Relaxed crystal structures

CuNi2O4 (I41/amd), relaxed in r2SCAN:
{"group": "I4_1/amd", "origin": 2, "cell": {"a": 5.679, "c": 8.278}, "sites": [["Cu", "4a", 0, 0.75, 0.125], ["Ni", "8d", 0, 0, 0.5], ["O", "16h", 0, 0.4749, 0.2622]]}

Cu3Nb2O8 (P-1), relaxed in HSE06:
{"group": "P-1", "cell": {"a": 5.186, "b": 5.455, "c": 6.085, "alpha": 73.18, "beta": 82.45, "gamma": 66.44}, "sites": [["Cu", "1a", 0, 0, 0], ["Cu", "2i", 0.4595, 0.0717, 0.2387], ["Nb", "2i", 0.2212, 0.54, 0.6533], ["O", "2i", 0.1667, 0.3137, 0.3996], ["O", "2i", 0.24, 0.2017, 0.8943], ["O", "2i", 0.2633, 0.7417, 0.8312], ["O", "2i", 0.3655, 0.7362, 0.3743]]}

CaCu3MnRu3O12 (R-3), relaxed in r2SCAN:
{"group": "R-3", "cell": {"a": 10.388, "c": 6.384}, "sites": [["Ca", "3a", 0, 0, 0], ["Cu", "9e", 0.5, 0, 0], ["Mn", "3b", 0, 0, 0.5], ["Ru", "9d", 0.5, 0, 0.5], ["O", "18f", 0.0121, 0.1552, 0.6753], ["O", "18f", 0.0447, 0.2636, 0.0884]]}
